Relaxed structures from a DFT study of interstitial H near the interface of Al2O3 on GaN(0001)

They can include metastable forms and reference structures, such as a clean host or a free molecule. Learned potentials proposed many of the starting structures, and made any amorphous part.

A periodic cell (Al52Ga75H5N75O79, charge +1), relaxed in r2SCAN:
286
Lattice="11.4785 0 0 -0.4415 11.47 0 -0.3313 -0.3754 23.6772" pbc="T T T"
N 7.86 5.5 0.035
N 0.795 10.089 0.033
N 8.739 2.459 0.107
N 2.525 4.009 0.087
N 10.952 4.79 0.129
N 6.961 8.555 0.149
N 6.539 0.174 0.23
N 0.336 1.691 0.19
N 4.747 6.267 0.168
N 3.904 9.365 0.195
N 1.683 7.064 0.252
N 10.044 7.834 0.291
N 9.156 10.889 0.288
Ga 5.161 1.487 0.673
Ga 2.157 2.197 0.705
Ga 7.354 3.74 0.673
Ga 2.543 10.63 0.747
Ga 10.473 3.01 0.769
Ga 4.313 4.471 0.755
Ga 1.222 5.247 0.808
Ga 9.572 6.007 0.806
Ga 6.555 6.751 0.774
Ga 3.479 7.572 0.823
Ga 0.341 8.359 0.833
Ga 5.67 9.831 0.829
Ga 10.968 11.339 0.798
Ga 8.3 0.735 0.85
Ga 8.683 9.084 0.886
N 5.184 1.447 2.662
N 2.111 2.206 2.674
N 10.501 2.976 2.72
N 7.394 3.733 2.673
N 4.307 4.494 2.715
N 1.226 5.267 2.747
N 6.529 6.789 2.732
N 2.539 10.626 2.709
N 10.954 11.378 2.739
N 8.288 0.696 2.777
N 9.61 6.018 2.755
N 3.436 7.565 2.758
N 0.353 8.334 2.768
N 8.722 9.093 2.807
N 5.648 9.858 2.763
Ga 3.432 0.94 3.341
Ga 5.64 3.219 3.332
Ga 6.507 0.19 3.364
Ga 0.352 1.701 3.356
Ga 8.725 2.489 3.367
Ga 2.548 3.98 3.36
Ga 10.94 4.752 3.386
Ga 7.838 5.501 3.361
Ga 4.762 6.276 3.359
Ga 1.671 7.048 3.394
Ga 10.057 7.806 3.389
Ga 6.956 8.57 3.404
Ga 3.867 9.36 3.369
Ga 0.795 10.116 3.4
Ga 9.179 10.887 3.393
N 6.516 0.185 5.315
N 3.422 0.939 5.303
N 0.345 1.696 5.316
N 8.738 2.474 5.325
N 5.641 3.227 5.296
N 2.539 3.986 5.321
N 10.94 4.751 5.342
N 7.845 5.518 5.315
N 4.757 6.292 5.315
N 1.662 7.044 5.343
N 10.06 7.809 5.34
N 6.965 8.587 5.346
N 3.863 9.358 5.321
N 0.782 10.108 5.345
N 9.184 10.882 5.342
Ga 5.184 1.45 5.943
Ga 4.313 4.502 5.926
Ga 6.528 6.797 5.949
Ga 3.43 7.569 5.948
Ga 5.632 9.869 5.946
Ga 11.389 -0.081 5.986
Ga 8.29 0.684 5.95
Ga 2.101 2.204 5.967
Ga 10.507 2.965 5.975
Ga 7.404 3.739 5.95
Ga 1.222 5.262 5.984
Ga 9.608 6.025 5.962
Ga 0.342 8.323 5.981
Ga 8.744 9.094 5.969
Ga 2.543 10.631 5.968
N -0.076 -0.09 7.945
N 8.296 0.673 7.905
N 5.174 1.452 7.896
N 2.092 2.204 7.932
N 10.516 2.953 7.941
N 7.408 3.74 7.906
N 4.311 4.514 7.878
N 9.602 6.022 7.915
N 6.537 6.816 7.899
N 3.424 7.576 7.903
N 0.342 8.314 7.938
N 8.762 9.094 7.923
N 5.629 9.879 7.894
N 2.53 10.632 7.923
N 1.213 5.263 7.96
Ga 6.519 0.195 8.524
Ga 8.734 2.453 8.534
Ga 5.631 3.236 8.499
Ga 2.565 3.98 8.536
Ga 4.765 6.304 8.486
Ga 6.974 8.622 8.507
Ga 3.864 9.368 8.528
Ga 3.416 0.937 8.567
Ga 0.347 1.673 8.622
Ga 10.9 4.751 8.57
Ga 7.839 5.529 8.551
Ga 1.673 7.059 8.565
Ga 10.061 7.79 8.575
Ga 0.784 10.085 8.599
Ga 9.193 10.884 8.566
N 5.621 3.253 10.445
N 4.777 6.327 10.421
N 6.981 8.679 10.446
N 6.505 0.238 10.47
N 3.398 0.941 10.535
N 8.734 2.457 10.477
N 2.592 3.98 10.504
N 7.805 5.535 10.52
N 10.063 7.757 10.535
N 3.854 9.386 10.474
N 9.218 10.894 10.518
N 0.347 1.642 10.632
N 10.869 4.748 10.55
N 1.694 7.037 10.557
N 0.792 10.024 10.569
Ga 7.39 3.723 11.049
Ga 1.216 5.224 10.992
Ga 5.172 1.496 11.081
Ga 10.47 2.934 11.129
Ga 4.364 4.565 11.056
Ga 6.515 6.882 11.054
Ga 3.481 7.601 11.069
Ga 8.77 9.118 11.075
Ga 5.626 9.935 11.067
Ga 8.284 0.671 11.167
Ga 2.114 2.225 11.21
Ga 0.332 8.242 11.236
Ga 2.526 10.617 11.174
Ga 9.529 6.023 11.263
Ga -0.515 11.279 11.286
H 8.291 0.615 12.702
O 1.093 5.045 12.826
O 6.587 7.434 12.821
O 7.294 3.345 12.873
O 4.744 4.719 12.923
O 3.885 7.552 12.886
O 9.07 8.984 12.91
O 5.278 10.094 12.899
O 4.956 1.665 12.97
O 1.857 2.488 13.073
O 10.386 3.003 13.073
O 9.017 6.141 13.12
O -0.253 10.728 13.094
O 2.551 10.893 13.054
O 0.227 7.875 13.164
Al 4.634 -0.083 13.723
Al 5.609 3.237 13.746
Al 8.15 7.691 13.657
Al 0.478 3.623 13.782
Al 5.326 8.444 13.753
Al 8.721 2.887 13.875
Al 4.047 6.084 13.893
Al 0.827 6.389 13.93
Al 10.562 9.214 14.041
Al 1.139 11.161 14.272
Al 2.752 2.452 14.621
H 3.203 9.043 14.627
O 2.436 6.221 14.739
O 8.674 1.321 14.751
O -0.309 5.237 14.804
Al 9.317 5.738 14.898
O 6.923 8.688 14.853
O 4.127 3.543 14.989
O 5.081 6.913 15.03
O 4.043 9.403 14.961
O 5.61 0.35 15.11
O 3.131 0.783 15.144
O 9.622 7.632 15.082
O 0.452 0.793 15.192
O 6.648 2.94 15.232
O 8.959 4.016 15.165
O 0.785 9.644 15.216
O 9.464 10.243 15.213
Al 10.166 0.499 15.369
O 1.295 3.188 15.394
Al 7.071 1.156 15.639
O 7.505 5.944 15.625
Al 7.973 9.658 15.952
Al 6.5 7.336 16.108
Al 7.459 4.216 16.283
Al 4.541 0.837 16.523
Al 2.407 6.467 16.503
Al -0.183 5.039 16.614
O 7.32 11.116 16.614
Al 0.594 1.971 16.672
Al 4.361 3.947 16.724
O 2.565 8.202 16.835
Al 4.041 9.157 16.758
O 10.318 1.417 16.856
O 9.712 5.825 16.934
O 0.736 6.459 16.884
Al 0.971 9.131 16.889
Al 9.618 7.608 17.015
O 7.963 8.265 17.058
O 6.17 1.446 17.244
O 3.814 2.355 17.275
O 5.329 8.066 17.341
O 5.929 4.518 17.359
O 3.24 5.199 17.386
O 10.766 8.911 17.411
O -0.064 3.539 17.521
O 3.98 10.762 17.476
O 8.506 3.818 17.763
Al 9.584 2.475 18.042
Al 7.175 0.388 18.128
O 1.517 1.384 18.107
O 1.56 9.862 18.464
Al 9.052 5.364 18.687
O 8.508 1.224 18.802
Al 3.299 2.325 18.973
O 9.697 7.233 18.975
Al 5.08 7.676 19.07
Al 10.267 9.308 19.107
Al 1.535 -0.019 19.212
Al 5.893 4.638 19.198
O 2.125 3.684 19.323
O 8.678 10.129 19.337
O 5.912 10.802 19.269
O -0.627 11.02 19.304
Al 0.306 3.491 19.409
O 10.699 4.973 19.435
Al 2.929 5.319 19.374
O 4.646 6.011 19.397
O 1.678 6.644 19.442
O 3.748 8.82 19.38
Al 4.101 10.666 19.393
O 10.593 2.195 19.52
O 3.396 0.609 19.602
Al 1.942 8.447 19.645
Al 9.877 0.51 19.695
O 4.799 3.277 19.66
O 7.534 5.213 19.697
Al -0.199 6.672 19.808
O 6.506 8.095 19.932
Al 7.12 9.687 19.873
O 0.115 8.504 20.062
O 1.58 -0.279 21.135
O 6.729 2.091 21.336
O 0.541 3.653 21.312
O 3.048 5.136 21.294
O 3.972 10.617 21.326
O 9.328 0.628 21.421
O 3.396 2.293 21.546
O 5.803 4.777 21.519
O 10.78 6.325 21.549
O 2.042 8.653 21.46
Al 5.237 2.944 21.559
O 8.964 3.861 21.577
O 7.247 9.756 21.638
Al 3.159 0.463 21.686
Al 7.602 5.133 21.651
O 8.021 6.922 21.721
O 4.824 7.646 21.728
O 10.028 9.264 21.732
Al 0.475 9.594 21.766
Al 8.345 2.134 21.896
Al 2.235 3.652 21.883
Al 10.604 4.529 21.931
Al 6.632 8.069 21.893
Al 4.476 5.898 21.988
Al 3.66 9.002 22.027
Al 9.627 7.529 22.144
Al 8.768 10.478 22.151
H -0.017 1.293 22.846
H 6.246 -0.23 22.887
H 1.349 6.713 22.909
N 5.258 2.869 23.645
N 3.092 0.514 23.651

A periodic cell (Al52Ga75H5N75O79, charge +1), relaxed in r2SCAN:
286
Lattice="11.4785 0 0 -0.4415 11.47 0 -0.3313 -0.3754 23.6772" pbc="T T T"
N 7.859 5.498 0.037
N 0.794 10.089 0.046
N 8.737 2.458 0.11
N 2.52 4.005 0.066
N 10.949 4.784 0.138
N 6.537 0.172 0.235
N 0.332 1.688 0.195
N 4.748 6.263 0.179
N 6.964 8.556 0.156
N 3.908 9.364 0.202
N 1.681 7.061 0.257
N 10.044 7.834 0.299
N 9.155 10.895 0.286
Ga 5.156 1.484 0.673
Ga 2.154 2.196 0.701
Ga 7.349 3.739 0.675
Ga 4.306 4.463 0.749
Ga 10.469 3.005 0.778
Ga 1.225 5.24 0.805
Ga 9.569 6.006 0.811
Ga 6.555 6.752 0.779
Ga 3.478 7.571 0.826
Ga 0.341 8.356 0.841
Ga 5.67 9.829 0.837
Ga 2.545 10.627 0.752
Ga 10.965 11.338 0.807
Ga 8.295 0.733 0.854
Ga 8.683 9.089 0.891
N 5.176 1.44 2.663
N 2.102 2.2 2.672
N 10.491 2.969 2.727
N 7.386 3.726 2.675
N 4.296 4.485 2.712
N 1.219 5.259 2.746
N 6.522 6.785 2.737
N 2.532 10.62 2.714
N 10.944 11.372 2.747
N 8.278 0.69 2.78
N 9.601 6.013 2.759
N 3.427 7.559 2.761
N 0.345 8.327 2.774
N 8.714 9.09 2.813
N 5.641 9.853 2.771
Ga 3.422 0.934 3.342
Ga 5.63 3.212 3.332
Ga 6.497 0.184 3.369
Ga 0.344 1.695 3.36
Ga 8.714 2.482 3.374
Ga 2.539 3.972 3.361
Ga 10.932 4.746 3.387
Ga 7.829 5.494 3.364
Ga 4.752 6.267 3.357
Ga 1.663 7.039 3.395
Ga 10.048 7.801 3.394
Ga 6.947 8.565 3.41
Ga 3.86 9.354 3.374
Ga 0.786 10.108 3.404
Ga 9.168 10.883 3.402
N 6.501 0.176 5.319
N 3.408 0.928 5.305
N 0.33 1.685 5.32
N 8.721 2.462 5.332
N 5.627 3.216 5.295
N 2.523 3.974 5.322
N 10.925 4.741 5.343
N 7.831 5.506 5.318
N 4.741 6.28 5.313
N 1.646 7.033 5.344
N 10.044 7.8 5.346
N 3.85 9.348 5.326
N 0.766 10.096 5.349
N 6.948 8.58 5.354
N 9.164 10.873 5.352
Ga 5.17 1.44 5.947
Ga 4.299 4.489 5.924
Ga 6.511 6.785 5.948
Ga 3.414 7.558 5.947
Ga 11.371 -0.094 5.986
Ga 8.268 0.673 5.965
Ga 2.086 2.191 5.97
Ga 10.489 2.954 5.976
Ga 7.387 3.728 5.956
Ga 1.206 5.251 5.984
Ga 9.592 6.014 5.965
Ga 0.327 8.311 5.984
Ga 8.726 9.083 5.977
Ga 5.616 9.865 5.958
Ga 2.527 10.62 5.97
N -0.103 -0.111 7.944
N 8.264 0.658 7.924
N 5.153 1.44 7.897
N 2.072 2.184 7.937
N 10.492 2.94 7.941
N 7.388 3.726 7.912
N 4.292 4.496 7.872
N 9.582 6.008 7.92
N 6.513 6.801 7.896
N 3.4 7.561 7.899
N 0.323 8.299 7.943
N 8.736 9.078 7.933
N 5.605 9.877 7.909
N 2.508 10.615 7.923
N 1.192 5.247 7.96
Ga 8.713 2.439 8.543
Ga 5.609 3.218 8.509
Ga 2.547 3.966 8.528
Ga 4.739 6.288 8.479
Ga 6.941 8.604 8.505
Ga 3.84 9.349 8.531
Ga 6.483 0.195 8.567
Ga 3.404 0.916 8.569
Ga 0.318 1.653 8.61
Ga 10.88 4.735 8.573
Ga 7.815 5.517 8.553
Ga 1.653 7.042 8.568
Ga 10.041 7.774 8.576
Ga 0.763 10.072 8.599
Ga 9.167 10.87 8.573
N 5.599 3.235 10.448
N 4.739 6.308 10.404
N 6.934 8.651 10.442
N 6.446 0.25 10.528
N 3.377 0.905 10.531
N 8.714 2.438 10.486
N 2.572 3.959 10.493
N 7.779 5.523 10.523
N 10.04 7.742 10.541
N 3.824 9.357 10.475
N 9.183 10.871 10.529
N 0.305 1.609 10.611
N 10.847 4.729 10.556
N 1.666 7.012 10.566
N 0.768 10.007 10.574
Ga 7.367 3.705 11.044
Ga 1.196 5.195 10.993
Ga 8.716 9.088 11.037
Ga 2.085 2.188 11.14
Ga 10.451 2.913 11.137
Ga 4.345 4.548 11.057
Ga 6.464 6.854 11.057
Ga 3.458 7.575 11.084
Ga 5.591 9.919 11.073
Ga 8.248 0.658 11.188
Ga 5.095 1.519 11.191
Ga 0.314 8.224 11.23
Ga 2.512 10.59 11.179
Ga 9.503 6.005 11.262
Ga -0.543 11.248 11.286
H 8.291 0.591 12.723
O 1.097 4.987 12.835
O 6.49 7.355 12.834
O 7.304 3.34 12.872
O 4.782 4.796 12.894
O 3.821 7.514 12.901
O 8.936 8.93 12.879
O 5.269 10.013 12.889
O 4.66 2.004 13.001
O 1.824 2.358 12.982
O 10.411 2.981 13.087
O 9.01 6.126 13.131
O -0.27 10.643 13.13
O 2.516 10.793 13.065
O 0.199 7.865 13.189
Al 8.039 7.614 13.648
Al 5.621 3.348 13.75
Al 0.561 3.511 13.761
Al 5.231 8.406 13.806
Al 8.74 2.908 13.884
Al 4.029 6.06 13.909
Al 0.825 6.349 13.915
Al 10.376 9.148 13.938
Al 4.11 10.941 13.973
Al 1.149 11.205 14.257
Al 3.003 2.368 14.351
O 2.415 6.206 14.745
O 8.686 1.336 14.752
O 6.921 8.631 14.841
H 1.807 9.075 14.839
O -0.268 5.278 14.873
Al 9.361 5.753 14.911
O 5.59 0.462 15.004
O 4.149 3.648 14.981
O 4.17 9.436 14.981
O 3.143 0.711 15.112
O 5.037 6.871 15.091
O 9.628 7.664 15.068
O 6.663 2.983 15.224
O 8.966 4.047 15.162
O 9.464 10.244 15.186
O 0.468 0.688 15.253
O 1.455 3.068 15.269
O 1.1 9.573 15.29
Al 10.174 0.514 15.394
Al 7.061 1.186 15.587
O 7.526 5.976 15.626
Al 7.956 9.647 15.902
Al 6.486 7.333 16.129
Al 7.46 4.246 16.271
Al 4.551 0.849 16.5
Al 2.5 6.495 16.484
O 7.302 11.107 16.55
Al 0.706 2.038 16.622
Al 4.345 3.959 16.719
Al -0.107 5.208 16.671
Al 4.125 9.193 16.692
O 10.373 1.589 16.78
O 0.772 6.744 16.828
O 9.747 5.885 16.945
O 2.719 8.175 16.901
Al 9.606 7.664 17.011
Al 1.022 8.839 17.011
O 7.965 8.301 17.06
O 6.19 1.448 17.205
O 3.836 2.355 17.262
O 5.923 4.54 17.354
O 3.195 5.185 17.404
O 5.376 8.093 17.37
O 10.765 8.961 17.39
O 0.193 3.683 17.468
O 4.014 10.779 17.477
O 8.523 3.862 17.748
Al 9.524 2.469 18.014
Al 7.168 0.355 18.076
O 1.552 1.399 18.109
O 1.572 9.789 18.487
O 8.522 1.183 18.736
Al 9.06 5.396 18.688
Al 3.299 2.307 18.955
O 9.708 7.277 18.985
Al 5.089 7.688 19.079
Al 10.286 9.324 19.108
Al 1.565 -0.043 19.179
Al 5.895 4.645 19.195
O 5.934 10.799 19.261
O -0.607 11.043 19.275
O 10.583 2.243 19.44
Al 0.332 3.52 19.355
O 2.161 3.673 19.382
O 10.72 5.009 19.385
Al 2.939 5.32 19.39
O 4.648 6.019 19.389
O 1.67 6.644 19.446
O 8.701 10.14 19.355
Al 4.122 10.661 19.395
O 3.771 8.823 19.457
O 3.405 0.59 19.595
Al 9.897 0.528 19.676
O 4.814 3.272 19.654
O 7.541 5.225 19.693
Al 1.971 8.438 19.705
Al -0.203 6.69 19.838
O 6.519 8.097 19.947
Al 7.14 9.688 19.875
O 0.121 8.511 20.089
O 1.59 -0.295 21.127
O 6.739 2.091 21.329
O 0.527 3.659 21.291
O 3.053 5.151 21.304
O 3.988 10.628 21.343
O 9.348 0.65 21.403
O 3.407 2.284 21.545
Al 5.241 2.938 21.548
O 5.807 4.778 21.516
O 2.047 8.639 21.504
O 8.966 3.863 21.572
O 10.767 6.315 21.556
O 7.256 9.766 21.642
Al 3.162 0.458 21.688
Al 7.604 5.138 21.653
O 8.025 6.925 21.729
O 4.838 7.641 21.746
O 10.033 9.271 21.747
Al 2.233 3.647 21.847
Al 0.479 9.596 21.784
Al 8.348 2.141 21.903
Al 10.604 4.52 21.946
Al 6.639 8.076 21.9
Al 4.484 5.898 22.003
Al 3.677 9.006 22.031
Al 8.776 10.494 22.145
Al 9.626 7.535 22.155
H 6.241 -0.236 22.891
H -0.027 1.29 22.851
H 1.351 6.714 22.914
N 5.258 2.865 23.642
N 3.087 0.51 23.654

A periodic cell (Al52Ga75H5N75O79, net moment 1 μB), relaxed in r2SCAN:
286
Lattice="11.4785 0 0 -0.4415 11.47 0 -0.3313 -0.3754 23.6772" pbc="T T T"
N 7.859 5.502 0.026
N 0.795 10.096 0.028
N 8.737 2.462 0.102
N 2.522 4.01 0.082
N 10.954 4.791 0.123
N 6.962 8.56 0.145
N 6.538 0.178 0.227
N 0.335 1.693 0.186
N 4.75 6.269 0.156
N 1.684 7.067 0.244
N 3.906 9.371 0.186
N 10.046 7.839 0.279
N 9.156 10.895 0.279
Ga 5.16 1.491 0.675
Ga 2.157 2.197 0.706
Ga 7.353 3.743 0.674
Ga 4.313 4.472 0.748
Ga 2.544 10.632 0.747
Ga 8.298 0.737 0.85
Ga 10.472 3.012 0.769
Ga 1.224 5.249 0.805
Ga 9.573 6.011 0.8
Ga 6.555 6.755 0.77
Ga 3.482 7.576 0.815
Ga 0.343 8.363 0.828
Ga 5.67 9.834 0.829
Ga 10.966 11.343 0.798
Ga 8.684 9.088 0.882
N 5.183 1.447 2.662
N 2.109 2.205 2.672
N 10.496 2.975 2.717
N 7.392 3.733 2.671
N 4.306 4.494 2.709
N 1.224 5.268 2.743
N 9.606 6.02 2.747
N 6.527 6.791 2.728
N 2.538 10.626 2.708
N 10.95 11.378 2.738
N 8.283 0.696 2.775
N 3.435 7.566 2.752
N 0.35 8.335 2.762
N 8.719 9.095 2.803
N 5.646 9.859 2.763
Ga 3.43 0.94 3.344
Ga 5.637 3.219 3.335
Ga 6.504 0.19 3.37
Ga 0.35 1.701 3.359
Ga 8.721 2.488 3.372
Ga 2.547 3.979 3.359
Ga 10.936 4.753 3.383
Ga 7.836 5.501 3.361
Ga 4.76 6.275 3.359
Ga 1.67 7.048 3.391
Ga 10.054 7.806 3.388
Ga 6.953 8.572 3.407
Ga 3.867 9.36 3.374
Ga 0.792 10.116 3.401
Ga 9.174 10.888 3.398
N 6.511 0.181 5.322
N 3.421 0.935 5.306
N 0.341 1.693 5.317
N 8.73 2.467 5.331
N 5.637 3.222 5.299
N 2.537 3.982 5.32
N 10.934 4.748 5.336
N 7.841 5.514 5.316
N 4.753 6.288 5.316
N 1.658 7.042 5.34
N 10.054 7.806 5.339
N 3.862 9.356 5.329
N 0.778 10.105 5.345
N 9.174 10.881 5.347
N 6.959 8.588 5.352
Ga 4.311 4.497 5.93
Ga 11.381 -0.086 5.987
Ga 8.278 0.679 5.97
Ga 5.181 1.445 5.955
Ga 2.099 2.199 5.972
Ga 10.5 2.962 5.975
Ga 7.398 3.735 5.958
Ga 1.217 5.257 5.978
Ga 9.605 6.022 5.965
Ga 6.525 6.795 5.952
Ga 3.425 7.566 5.951
Ga 0.335 8.32 5.981
Ga 8.738 9.09 5.976
Ga 5.629 9.872 5.968
Ga 2.538 10.629 5.974
N -0.09 -0.102 7.945
N 8.273 0.663 7.932
N 5.167 1.446 7.912
N 2.09 2.196 7.941
N 10.505 2.95 7.939
N 7.4 3.734 7.917
N 4.31 4.508 7.885
N 9.599 6.016 7.921
N 6.533 6.813 7.903
N 3.414 7.572 7.91
N 0.333 8.31 7.939
N 8.754 9.086 7.93
N 5.624 9.886 7.926
N 2.524 10.628 7.931
N 1.206 5.254 7.953
Ga 8.729 2.445 8.541
Ga 5.624 3.224 8.519
Ga 2.56 3.979 8.535
Ga 4.763 6.3 8.48
Ga 6.97 8.615 8.522
Ga 3.855 9.365 8.534
Ga 6.496 0.205 8.59
Ga 3.416 0.929 8.585
Ga 0.334 1.664 8.61
Ga 10.898 4.742 8.578
Ga 7.836 5.524 8.556
Ga 1.654 7.046 8.557
Ga 10.054 7.783 8.584
Ga 0.776 10.08 8.604
Ga 9.181 10.875 8.579
N 4.773 6.333 10.423
N 8.733 2.442 10.486
N 5.618 3.24 10.466
N 2.596 3.978 10.505
N 7.805 5.524 10.529
N 10.057 7.744 10.547
N 6.98 8.66 10.462
N 3.844 9.367 10.495
N 9.201 10.879 10.531
N 6.452 0.257 10.572
N 3.389 0.921 10.562
N 0.325 1.623 10.606
N 10.871 4.736 10.566
N 1.673 7.017 10.56
N 0.789 10.012 10.575
Ga 7.394 3.709 11.038
Ga 1.213 5.203 11.017
Ga 3.456 7.572 10.995
Ga 10.472 2.919 11.132
Ga 4.367 4.564 11.06
Ga 6.513 6.862 11.071
Ga 8.767 9.104 11.094
Ga 5.626 9.908 11.083
Ga 8.274 0.663 11.191
Ga 5.092 1.541 11.229
Ga 2.089 2.211 11.156
Ga 0.321 8.234 11.249
Ga 2.519 10.605 11.198
Ga 9.53 6.009 11.276
Ga -0.524 11.267 11.288
H 8.34 0.618 12.727
O 6.568 7.362 12.849
O 7.336 3.328 12.876
O 4.891 4.869 12.86
O 1.138 5.007 12.865
O 9.071 8.95 12.93
O 5.316 9.903 12.906
O 1.825 2.41 12.994
O 3.76 7.464 12.957
O 4.601 2.143 13.062
O 10.423 2.982 13.085
O 9.028 6.115 13.148
O -0.245 10.7 13.087
O 2.569 10.776 13.1
O 0.252 7.848 13.182
H 3.052 7.953 13.412
Al 5.683 3.419 13.714
Al 8.15 7.652 13.667
Al 0.559 3.531 13.784
Al 8.776 2.885 13.865
Al 5.369 8.323 13.878
Al 0.797 6.344 13.959
Al 4.159 10.801 13.969
Al 4.03 5.781 14.14
Al 10.573 9.205 14.067
Al 3.014 2.42 14.341
Al 1.132 11.168 14.282
O 8.649 1.341 14.766
O 2.39 6.264 14.805
O -0.307 5.212 14.851
Al 9.324 5.719 14.931
O 6.971 8.598 14.875
O 5.554 0.432 14.956
O 4.079 3.973 14.959
O 4.219 9.333 14.99
O 0.423 0.81 15.134
O 5.093 6.825 15.07
O 9.65 7.621 15.111
O 3.091 0.782 15.168
O 6.558 2.994 15.248
O 8.937 3.997 15.175
O 0.733 9.664 15.234
O 9.45 10.249 15.213
O 1.47 3.135 15.307
Al 10.156 0.506 15.366
Al 7.018 1.165 15.57
O 7.517 5.927 15.645
Al 7.98 9.626 15.952
Al 6.515 7.298 16.17
Al 7.444 4.212 16.301
Al 4.503 0.847 16.462
O 7.255 11.078 16.545
Al 0.687 1.998 16.58
Al 2.352 6.523 16.566
Al 4.344 4.051 16.739
Al -0.188 5.07 16.652
Al 4.054 9.146 16.704
O 10.368 1.442 16.828
O 0.682 6.516 16.948
O 2.549 8.239 16.88
Al 0.965 9.168 16.901
O 9.692 5.815 16.95
Al 9.639 7.607 17.039
O 7.974 8.256 17.092
O 6.147 1.42 17.179
O 3.842 2.422 17.193
O 5.926 4.571 17.392
O 3.214 5.267 17.44
O 5.321 8.042 17.36
O 10.757 8.94 17.43
O 3.973 10.767 17.435
O 0.02 3.548 17.473
O 8.504 3.806 17.768
Al 9.581 2.455 18.001
Al 7.156 0.363 18.062
O 1.562 1.405 18.075
O 1.557 9.893 18.479
O 8.505 1.191 18.729
Al 9.053 5.356 18.694
Al 3.286 2.33 18.891
O 9.705 7.229 18.982
Al 5.069 7.687 19.086
Al 10.274 9.331 19.12
Al 1.54 0.012 19.208
Al 5.887 4.65 19.235
O 5.907 10.804 19.239
O 2.134 3.685 19.319
O 8.68 10.138 19.342
O -0.625 11.049 19.302
Al 0.316 3.486 19.373
O 10.72 4.973 19.399
Al 2.926 5.328 19.394
O 4.643 6.025 19.444
O 3.746 8.837 19.396
Al 4.091 10.678 19.358
O 10.576 2.208 19.483
O 1.683 6.659 19.464
O 3.408 0.633 19.576
O 4.787 3.276 19.641
Al 1.943 8.466 19.644
Al 9.863 0.519 19.675
O 7.542 5.215 19.704
Al -0.19 6.676 19.798
O 6.506 8.107 19.934
Al 7.115 9.701 19.866
O 0.117 8.515 20.062
O 1.586 -0.257 21.129
O 6.731 2.099 21.319
O 0.539 3.642 21.295
O 3.041 5.135 21.302
O 3.975 10.637 21.312
O 9.318 0.641 21.401
Al 5.229 2.937 21.549
O 5.804 4.774 21.5
O 10.776 6.318 21.534
O 2.042 8.673 21.46
O 3.406 2.295 21.562
O 8.968 3.863 21.571
O 7.242 9.772 21.633
Al 3.167 0.475 21.687
Al 7.607 5.138 21.654
O 8.021 6.931 21.718
O 4.825 7.656 21.727
O 10.027 9.275 21.721
Al 0.479 9.611 21.765
Al 8.341 2.143 21.895
Al 2.232 3.644 21.878
Al 10.61 4.523 21.927
Al 6.633 8.08 21.891
Al 4.477 5.904 21.973
Al 3.664 9.02 22.016
Al 9.632 7.533 22.133
Al 8.766 10.49 22.141
H -0.016 1.296 22.841
H 6.243 -0.227 22.883
H 1.351 6.714 22.901
N 5.261 2.871 23.638
N 3.092 0.515 23.651
